Relaxed surfaces of Se8Pt8Ge5As3 (P1)

Miller indices refer to the conventional cell with roughly a = 6.1 Å, b = 6.1 Å, c = 12.3 Å, alpha = 90.0°, beta = 89.8°, gamma = 89.9°. A slab's termination, or an adsorbate's site, needn't be the most stable one. Unless it was free, the lattice is the bulk crystal's, which may come from another functional.

A (001) slab (3 As, 5 Ge, 8 Pt and 8 Se atoms), relaxed in r2SCAN with the first 16 atoms held:
24
Lattice="6.0755 0 0 0.016 6.0894 0 0 0 24.7853" pbc="T T F"
Se 3.95 0.726 5.864
Se 0.92 2.273 5.865
Pt 3.197 3.032 6.698
Pt 0.168 6.063 6.702
As 5.514 3.723 7.224
As 2.478 5.378 7.228
Ge 5.347 0.703 8.893
Ge 2.314 2.316 8.893
Pt 3.048 0.051 9.562
Pt 0.017 2.972 9.56
Se 3.734 3.751 10.317
Se 0.699 5.36 10.353
Se 3.714 0.707 11.962
Se 0.694 2.321 11.965
Pt 3.047 3.096 12.735
Pt 6.086 6.023 12.743
Ge 5.321 3.765 13.377
Ge 2.293 5.331 13.364
As 5.452 0.672 15.049
Ge 2.428 2.313 15.034
Pt 0.1 2.992 15.564
Pt 3.156 6.039 15.554
Se 0.897 5.283 16.358
Se 3.893 3.712 16.466

A (001) slab (3 As, 5 Ge, 8 Pt and 8 Se atoms), relaxed in r2SCAN with the first 16 atoms held:
24
Lattice="6.0755 0 0 0.016 6.0894 0 0 0 24.7853" pbc="T T F"
Se 3.911 3.715 5.8
Se 0.913 5.289 5.903
Pt 0.122 2.991 6.698
Pt 3.179 6.051 6.7
As 5.472 0.671 7.225
Ge 2.448 2.322 7.243
Ge 5.345 3.747 8.875
Ge 2.315 5.359 8.869
Pt 6.086 6.023 9.542
Pt 3.047 3.096 9.55
Se 3.714 0.707 10.323
Se 0.694 2.321 10.321
Se 0.699 5.36 11.932
Se 3.734 3.751 11.968
Pt 3.048 0.051 12.724
Pt 0.017 2.972 12.725
Ge 2.304 2.296 13.347
Ge 5.34 0.725 13.352
As 2.463 5.373 15.047
As 5.499 3.728 15.052
Pt 3.179 3.027 15.562
Pt 0.151 6.068 15.559
Se 3.938 0.727 16.4
Se 0.908 2.272 16.398

A (001) slab with H added as an adsorbate (3 As, 5 Ge, 1 H, 8 Pt and 8 Se atoms), relaxed in r2SCAN with the first 16 atoms held:
25
Lattice="6.0755 0 0 0.016 6.0894 0 0 0 24.7853" pbc="T T F"
Se 3.95 0.726 5.864
Se 0.92 2.273 5.865
Pt 3.197 3.032 6.698
Pt 0.168 6.063 6.702
As 5.514 3.723 7.224
As 2.478 5.378 7.228
Ge 5.347 0.703 8.893
Ge 2.314 2.316 8.893
Pt 3.048 0.051 9.562
Pt 0.017 2.972 9.56
Se 3.734 3.751 10.317
Se 0.699 5.36 10.353
Se 3.714 0.707 11.962
Se 0.694 2.321 11.965
Pt 3.047 3.096 12.735
Pt 6.086 6.023 12.743
Ge 5.351 3.729 13.442
Ge 2.289 5.321 13.354
Ge 2.455 2.285 15.041
As 5.467 0.62 15.054
Pt 3.159 5.983 15.547
Pt 0.127 2.904 15.654
Se 0.901 5.221 16.354
Se 3.871 3.65 16.528
H 0.602 2.359 17.091

A (001) slab with H added as an adsorbate (3 As, 5 Ge, 1 H, 8 Pt and 8 Se atoms), relaxed in r2SCAN with the first 16 atoms held:
25
Lattice="6.0755 0 0 0.016 6.0894 0 0 0 24.7853" pbc="T T F"
Se 3.911 3.715 5.8
Se 0.913 5.289 5.903
Pt 0.122 2.991 6.698
Pt 3.179 6.051 6.7
As 5.472 0.671 7.225
Ge 2.448 2.322 7.243
Ge 5.345 3.747 8.875
Ge 2.315 5.359 8.869
Pt 6.086 6.023 9.542
Pt 3.047 3.096 9.55
Se 3.714 0.707 10.323
Se 0.694 2.321 10.321
Se 0.699 5.36 11.932
Se 3.734 3.751 11.968
Pt 3.048 0.051 12.724
Pt 0.017 2.972 12.725
Ge 2.3 2.291 13.335
Ge 5.372 0.697 13.4
As 5.476 3.687 15.047
As 2.454 5.361 15.03
Pt 3.146 3 15.563
Pt 0.125 6.007 15.653
Se 0.867 2.264 16.403
Se 3.868 0.691 16.455
H 0.52 5.483 17.127

A (001) slab with S added as an adsorbate (3 As, 5 Ge, 8 Pt, 1 S and 8 Se atoms), relaxed in r2SCAN with the first 16 atoms held:
25
Lattice="6.0755 0 0 0.016 6.0894 0 0 0 24.7853" pbc="T T F"
Se 3.911 3.715 5.8
Se 0.913 5.289 5.903
Pt 0.122 2.991 6.698
Pt 3.179 6.051 6.7
As 5.472 0.671 7.225
Ge 2.448 2.322 7.243
Ge 5.345 3.747 8.875
Ge 2.315 5.359 8.869
Pt 6.086 6.023 9.542
Pt 3.047 3.096 9.55
Se 3.714 0.707 10.323
Se 0.694 2.321 10.321
Se 0.699 5.36 11.932
Se 3.734 3.751 11.968
Pt 3.048 0.051 12.724
Pt 0.017 2.972 12.725
Ge 2.304 2.274 13.342
Ge 5.336 0.708 13.4
As 5.442 3.668 15.009
As 2.415 5.357 15.121
Pt 3.113 2.989 15.554
Pt 0.08 6.022 15.565
Se 0.811 2.258 16.42
Se 3.879 0.716 16.464
S 1.294 4.991 17.416

A (001) slab with S added as an adsorbate (3 As, 5 Ge, 8 Pt, 1 S and 8 Se atoms), relaxed in r2SCAN with the first 16 atoms held:
25
Lattice="6.0755 0 0 0.016 6.0894 0 0 0 24.7853" pbc="T T F"
Se 3.95 0.726 5.864
Se 0.92 2.273 5.865
Pt 3.197 3.032 6.698
Pt 0.168 6.063 6.702
As 5.514 3.723 7.224
As 2.478 5.378 7.228
Ge 5.347 0.703 8.893
Ge 2.314 2.316 8.893
Pt 3.048 0.051 9.562
Pt 0.017 2.972 9.56
Se 3.734 3.751 10.317
Se 0.699 5.36 10.353
Se 3.714 0.707 11.962
Se 0.694 2.321 11.965
Pt 3.047 3.096 12.735
Pt 6.086 6.023 12.743
Ge 5.342 3.738 13.428
Ge 2.284 5.367 13.391
Ge 2.353 2.237 14.95
As 5.384 0.527 15.054
Pt 0.076 2.825 15.604
Pt 3.028 6.013 15.61
Se 0.78 5.152 16.418
Se 3.98 2.887 16.877
S 3.659 4.932 17.645

A (001) slab with S added as an adsorbate (3 As, 5 Ge, 8 Pt, 1 S and 8 Se atoms), relaxed in r2SCAN with the first 16 atoms held:
25
Lattice="6.0755 0 0 0.016 6.0894 0 0 0 24.7853" pbc="T T F"
Se 3.911 3.715 5.8
Se 0.913 5.289 5.903
Pt 0.122 2.991 6.698
Pt 3.179 6.051 6.7
As 5.472 0.671 7.225
Ge 2.448 2.322 7.243
Ge 5.345 3.747 8.875
Ge 2.315 5.359 8.869
Pt 6.086 6.023 9.542
Pt 3.047 3.096 9.55
Se 3.714 0.707 10.323
Se 0.694 2.321 10.321
Se 0.699 5.36 11.932
Se 3.734 3.751 11.968
Pt 3.048 0.051 12.724
Pt 0.017 2.972 12.725
Ge 5.326 0.703 13.377
Ge 2.318 2.324 13.405
As 5.422 3.794 14.962
As 2.382 5.525 15.029
Pt 3.156 3.207 15.585
Pt 6.078 6.075 15.606
Se 3.825 0.864 16.42
Se 0.999 3.161 16.826
S 0.655 1.117 17.57

A (001) slab with S added as an adsorbate (3 As, 5 Ge, 8 Pt, 1 S and 8 Se atoms), relaxed in r2SCAN with the first 16 atoms held:
25
Lattice="6.0755 0 0 0.016 6.0894 0 0 0 24.7853" pbc="T T F"
Se 3.95 0.726 5.864
Se 0.92 2.273 5.865
Pt 3.197 3.032 6.698
Pt 0.168 6.063 6.702
As 5.514 3.723 7.224
As 2.478 5.378 7.228
Ge 5.347 0.703 8.893
Ge 2.314 2.316 8.893
Pt 3.048 0.051 9.562
Pt 0.017 2.972 9.56
Se 3.734 3.751 10.317
Se 0.699 5.36 10.353
Se 3.714 0.707 11.962
Se 0.694 2.321 11.965
Pt 3.047 3.096 12.735
Pt 6.086 6.023 12.743
Ge 2.305 5.333 13.346
Ge 5.319 3.764 13.371
As 5.391 0.724 15.018
Ge 2.406 2.329 15.034
Pt 3.142 6.051 15.54
Pt 0.056 2.993 15.567
Se 0.887 5.272 16.298
Se 3.867 3.719 16.477
S 0.826 5.59 18.35

A (001) slab (3 As, 5 Ge, 8 Pt and 8 Se atoms), relaxed in HSE06+D4 with the first 16 atoms held:
24
Lattice="6.0755 0 0 0.016 6.0894 0 0 0 24.7853" pbc="T T F"
Se 3.95 0.726 5.864
Se 0.92 2.273 5.865
Pt 3.197 3.032 6.698
Pt 0.168 6.063 6.702
As 5.514 3.723 7.224
As 2.478 5.378 7.228
Ge 5.347 0.703 8.893
Ge 2.314 2.316 8.893
Pt 3.048 0.051 9.562
Pt 0.017 2.972 9.56
Se 3.734 3.751 10.317
Se 0.699 5.36 10.353
Se 3.714 0.707 11.962
Se 0.694 2.321 11.965
Pt 3.047 3.096 12.735
Pt 6.086 6.023 12.743
Ge 5.314 3.769 13.348
Ge 2.287 5.326 13.329
As 5.477 0.671 15.013
Ge 2.449 2.295 14.997
Pt 0.128 2.982 15.517
Pt 3.19 6.03 15.507
Se 0.937 5.261 16.259
Se 3.933 3.721 16.373

A (001) slab with H added as an adsorbate (3 As, 5 Ge, 1 H, 8 Pt and 8 Se atoms), relaxed in HSE06+D4 with the first 16 atoms held:
25
Lattice="6.0755 0 0 0.016 6.0894 0 0 0 24.7853" pbc="T T F"
Se 3.95 0.726 5.864
Se 0.92 2.273 5.865
Pt 3.197 3.032 6.698
Pt 0.168 6.063 6.702
As 5.514 3.723 7.224
As 2.478 5.378 7.228
Ge 5.347 0.703 8.893
Ge 2.314 2.316 8.893
Pt 3.048 0.051 9.562
Pt 0.017 2.972 9.56
Se 3.734 3.751 10.317
Se 0.699 5.36 10.353
Se 3.714 0.707 11.962
Se 0.694 2.321 11.965
Pt 3.047 3.096 12.735
Pt 6.086 6.023 12.743
Ge 2.282 5.316 13.321
Ge 5.349 3.731 13.421
As 5.482 0.614 15.024
Ge 2.462 2.274 15.011
Pt 3.177 5.968 15.507
Pt 0.135 2.9 15.609
Se 0.923 5.206 16.279
Se 3.893 3.658 16.458
H 0.604 2.354 17.043

A (001) slab (3 As, 5 Ge, 8 Pt and 8 Se atoms), relaxed in HSE06+D4 with the first 16 atoms held:
24
Lattice="6.0755 0 0 0.016 6.0894 0 0 0 24.7853" pbc="T T F"
Se 3.911 3.715 5.8
Se 0.913 5.289 5.903
Pt 0.122 2.991 6.698
Pt 3.179 6.051 6.7
As 5.472 0.671 7.225
Ge 2.448 2.322 7.243
Ge 5.345 3.747 8.875
Ge 2.315 5.359 8.869
Pt 6.086 6.023 9.542
Pt 3.047 3.096 9.55
Se 3.714 0.707 10.323
Se 0.694 2.321 10.321
Se 0.699 5.36 11.932
Se 3.734 3.751 11.968
Pt 3.048 0.051 12.724
Pt 0.017 2.972 12.725
Ge 5.338 0.728 13.33
Ge 2.3 2.289 13.316
As 5.537 3.727 15.017
As 2.497 5.368 15.013
Pt 3.225 3.025 15.511
Pt 0.196 6.058 15.514
Se 3.983 0.731 16.313
Se 0.961 2.248 16.303

A (001) slab with S added as an adsorbate (3 As, 5 Ge, 8 Pt, 1 S and 8 Se atoms), relaxed in HSE06+D4 with the first 16 atoms held:
25
Lattice="6.0755 0 0 0.016 6.0894 0 0 0 24.7853" pbc="T T F"
Se 3.911 3.715 5.8
Se 0.913 5.289 5.903
Pt 0.122 2.991 6.698
Pt 3.179 6.051 6.7
As 5.472 0.671 7.225
Ge 2.448 2.322 7.243
Ge 5.345 3.747 8.875
Ge 2.315 5.359 8.869
Pt 6.086 6.023 9.542
Pt 3.047 3.096 9.55
Se 3.714 0.707 10.323
Se 0.694 2.321 10.321
Se 0.699 5.36 11.932
Se 3.734 3.751 11.968
Pt 3.048 0.051 12.724
Pt 0.017 2.972 12.725
Ge 2.299 2.27 13.309
Ge 5.33 0.708 13.365
As 5.466 3.661 14.972
As 2.434 5.326 15.128
Pt 3.143 2.976 15.508
Pt 0.106 6.006 15.498
Se 0.844 2.206 16.304
Se 3.918 0.714 16.389
S 1.392 4.986 17.312
